Relaxed structures from a DFT study of an O vacancy in a stack of amorphous HfO2 between Ti3AlC(001) electrodes

They can include metastable forms and reference structures, such as a clean host or a free molecule. Learned potentials proposed many of the starting structures, and made any amorphous part.

A periodic cell (Al24C16Hf63O125Ti56, net moment 0.8 μB), relaxed in r2SCAN:
284
Lattice="11.7866 0 0 0 11.7866 0 0.6227 -0.4848 26.7096" pbc="T T T"
Al 10.184 2.448 0.032
Ti 1.804 8.121 0.009
Al 7.426 11.075 0.026
Al 4.375 2.127 0.084
Al 1.629 10.858 0.074
Al 7.397 5.132 0.238
Al 4.539 7.984 0.176
Ti 0.056 6.655 1.823
Ti 8.937 9.588 1.787
Ti 8.925 0.801 1.942
Ti 0.047 3.695 1.935
Ti 2.971 3.669 1.88
Ti 8.969 6.7 1.946
Ti 5.934 0.706 1.974
C 1.529 2.186 2.003
C 4.476 5.121 2.044
C 10.363 5.181 1.966
Ti 2.967 6.547 2.033
C 7.458 8.102 1.977
Ti 0.089 9.588 1.991
Ti 5.986 9.566 2.016
C 4.471 11.003 2.005
C 10.377 11.058 2.005
Ti 2.98 0.672 2.074
C 7.403 2.209 2.078
Ti 8.872 3.713 2.127
C 1.54 8.079 2.085
Ti 0.066 0.722 2.216
Ti 5.911 3.629 2.16
Ti 5.98 6.603 2.207
Ti 3.059 9.493 2.206
Al 4.466 2.166 4.121
Al 10.349 2.23 4.114
Ti 1.573 2.327 4.081
Ti 4.337 5.045 4.128
Al 1.512 5.124 4.107
Al 7.463 5.125 4.111
Ti 10.507 5.224 4.074
Ti 1.442 7.936 4.133
Al 4.493 8.061 4.113
Al 10.391 8.114 4.065
Ti 7.531 8.238 4.063
Al 1.526 11.018 4.122
Ti 10.24 11.004 4.1
Ti 4.605 11.071 4.119
Al 7.433 11.053 4.101
Ti 7.407 2.069 4.153
Ti 5.966 6.599 5.988
Ti 3.004 0.719 6.137
Ti 11.782 0.79 6.087
C 1.525 2.198 6.116
C 10.375 5.167 6.142
Ti 8.915 6.647 6.068
C 7.413 8.094 6.139
Ti 3.047 9.525 6.063
Ti 11.83 9.57 6.131
C 7.408 2.184 6.239
Ti 5.951 3.638 6.16
Ti 8.943 3.624 6.173
C 4.492 5.119 6.221
Ti 2.986 6.555 6.215
C 1.543 8.093 6.205
Ti 5.985 9.597 6.226
C 4.462 11.016 6.23
C 10.361 11.066 6.184
Ti 5.938 0.699 6.308
Ti 3.064 3.596 6.336
Ti 11.87 3.709 6.317
Ti 8.854 9.612 6.264
Ti 8.846 0.697 6.371
Ti 11.866 6.62 6.386
Al 7.44 5.197 7.971
Al 4.564 7.927 7.993
Al 10.297 8.109 8.043
Al 1.501 11.078 7.972
Al 1.675 5.117 8.101
Al 4.417 2.033 8.212
Ti 1.514 2.084 8.166
Al 10.372 2.243 8.232
Ti 10.169 5.217 8.209
Ti 7.437 7.963 8.226
Ti 1.773 8.46 8.225
Ti 7.377 2.364 8.326
Ti 4.826 5.021 8.32
Ti 10.378 10.934 8.292
Ti 4.299 10.948 8.365
Al 7.257 11.061 8.388
O 4.032 1.089 9.915
O 1.625 5.304 9.923
Hf 11.925 6.918 9.939
O 1.253 2.268 10.089
O 10.526 2.648 10.081
O 10.645 5.326 10.116
O 4.187 10.026 10.143
Hf 3.372 6.57 10.214
O 7.304 2.453 10.323
O 7.423 7.992 10.274
O 10.255 10.777 10.261
O 4.691 4.942 10.615
O 1.86 8.064 10.596
Hf 6.55 6.113 10.774
Hf 9.318 8.979 10.754
O 1.341 -0.179 10.938
Hf 11.239 0.704 10.874
Hf 0.262 3.968 10.872
Hf 5.881 1.135 11.019
Hf 5.961 9.482 10.976
O 4.997 7.521 11.164
Hf 2.475 9.975 11.175
Hf 2.656 1.588 11.434
O 8.286 5.252 11.433
O 10.911 7.926 11.399
Hf 8.729 3.172 11.653
O 9.499 1.324 11.812
O 8.044 10.142 11.909
O 0.398 5.882 11.994
O 5.434 11.174 12.035
O 4.53 2.429 12.058
O 2.141 3.605 12.127
O 10.59 3.972 12.411
Hf 10.056 6.087 12.434
O 8.737 7.682 12.523
O 0.789 1.62 12.582
O 3.082 6.321 12.594
O 2.985 -0.06 12.711
O 7.099 1.069 12.661
Hf 4.091 4.341 12.652
O 3.654 9.195 12.746
O 10.972 11.431 12.712
O 1.107 9.551 12.82
O 6.17 8.735 12.894
Hf 8.92 -0.149 13.011
O 5.743 5.65 12.978
Hf 1.121 7.524 12.973
O 7.595 3.483 13.269
Hf 4.633 7.532 13.453
Hf 1.018 11.48 13.544
Hf 7.856 8.729 13.935
Hf 4.607 10.82 13.902
O 11.184 7.076 13.99
Hf 1.042 3.102 14.053
O 9.524 9.951 14.213
O 9.129 5.568 14.34
Hf 6.775 1.886 14.485
O 2.971 4.005 14.487
O 6.843 10.632 14.525
O 8.703 1.048 14.606
Hf 7.047 5.02 14.574
O 4.842 0.965 14.718
O 5.436 3.52 14.697
O 11.251 2.302 14.797
O 2.028 7.605 14.771
O 6.861 7.209 14.905
O 2.06 1.564 14.996
O 4.668 8.986 15.121
O 2.738 10.737 15.181
O 0.71 4.945 15.259
O 4.31 6.535 15.334
O 12.001 11.103 15.358
Hf 10.664 5.913 15.649
Hf 3.824 2.533 15.756
O 7.954 3.238 15.758
Hf 2.556 5.689 15.884
Hf 10.57 9.802 15.907
Hf 9.809 1.991 16.021
Hf 2.844 8.903 16.093
O 8.583 8.976 16.312
Hf 7.552 10.845 16.408
O 9.557 -0.277 16.523
O 6.785 0.926 16.46
O 10.241 4.018 16.587
O 6.631 5.281 16.618
O 11.126 7.853 16.617
Hf 5.787 7.508 16.681
Hf 1.679 0.076 16.804
O 3.48 4.323 16.983
O 9.191 6.29 17.033
O 6.17 9.661 17.225
O 2.012 7.092 17.349
O 1.405 9.82 17.293
O 11.523 1.047 17.362
O 2.256 2.058 17.421
Hf 8.401 4.453 17.395
O 4.924 2.38 17.586
O 3.665 -0.189 17.667
O 3.985 8.683 17.825
O 8.966 1.924 17.998
O 4.747 6.368 17.969
Hf 9.11 8.012 18.118
O 10.443 9.769 18.112
O 7.13 7.404 18.278
Hf 6.901 1.504 18.359
Hf 5.015 4.403 18.41
Hf 0.479 8.36 18.385
O 7.868 11.426 18.478
Hf 9.909 0.027 18.578
Hf 0.567 2.43 18.706
O 6.992 3.542 18.686
Hf 4.947 10.331 18.709
Hf 3.525 1.461 19.045
O 1.65 0.303 19.132
O 11.804 4.294 19.082
O 8.942 4.972 19.3
Hf 3.33 7.123 19.268
O 10.722 7.251 19.364
O 5.443 0.501 19.486
O 10.874 1.559 19.815
O 3.524 5.191 19.792
O 1.477 7.45 19.89
O 2.047 2.743 19.997
O 8.509 8.566 19.992
O 4.796 2.985 20.093
O 6.083 5.352 20.123
O 12.252 9.703 20.051
Hf 10.671 5.338 20.226
O 6.21 9.586 20.181
Hf 6.745 7.385 20.296
O 3.578 9.976 20.26
O 9.368 -0.365 20.633
O 7.654 1.926 20.726
Hf 7.651 4.091 20.669
O 4.696 7.622 20.686
Hf 1.856 10.984 20.929
O 3.454 0.879 21.113
Hf 9.628 1.538 21.328
O 9.67 3.685 21.426
O 8.073 6.121 21.427
Hf 8.034 10.015 21.359
Hf 11.63 8.346 21.483
Hf 5.364 1.523 21.58
Hf 4.524 4.793 21.552
O 0.834 0.742 21.808
O 11.313 6.228 21.899
Hf 4.83 9.462 21.922
Hf 1.911 2.448 21.976
O 6.178 11.315 22.069
O 6.27 3.494 22.208
O 6.872 8.4 22.26
O 9.831 8.882 22.262
O 3.729 3.141 22.497
O 0.577 3.839 22.599
O 3.052 5.647 22.63
O 1.364 7.708 22.565
O 0.656 10.102 22.595
O 5.666 6.04 22.837
O 3.206 10.56 22.751
O 10.511 1.66 23.087
Hf 7.517 6.606 23.302
O 8.358 10.696 23.281
Hf 1.116 5.821 23.408
O 4.028 8.261 23.355
Hf 10.407 3.81 23.56
O 5.134 1.347 23.655
O 8.407 4.628 23.659
Hf 12.085 0.214 23.772
O 2.171 1.523 23.883
Hf 2.086 9.016 23.913
Hf 6.885 -0.088 24.182
Hf 6.838 3.505 24.284
Hf 4.157 6.437 24.298
Hf 9.683 9.261 24.285
Hf 3.655 -0.023 24.597
O 7.717 1.751 24.605
O 4.983 4.439 24.648
O 11.286 5.309 24.581
O 5.298 10.533 24.584
Hf 3.548 2.985 24.715
O 8.432 7.688 24.686
O 10.697 10.924 24.682
O 2.197 7.088 24.805
O 11.37 8.247 24.754
O 2.227 4.525 24.86
O 1.739 10.885 24.901
O 10.339 3.084 25.364
O 11.956 1.026 25.679
Ti 10.917 4.685 26.546
Al 11.213 7.769 26.529
Ti 7.896 7.487 26.598
Ti 5.145 10.281 26.616
Ti 1.823 1.518 26.672
Ti 7.934 1.802 26.703
Al 2.094 4.605 26.705
Ti 5.38 4.698 26.68
Ti 11.118 10.989 26.66
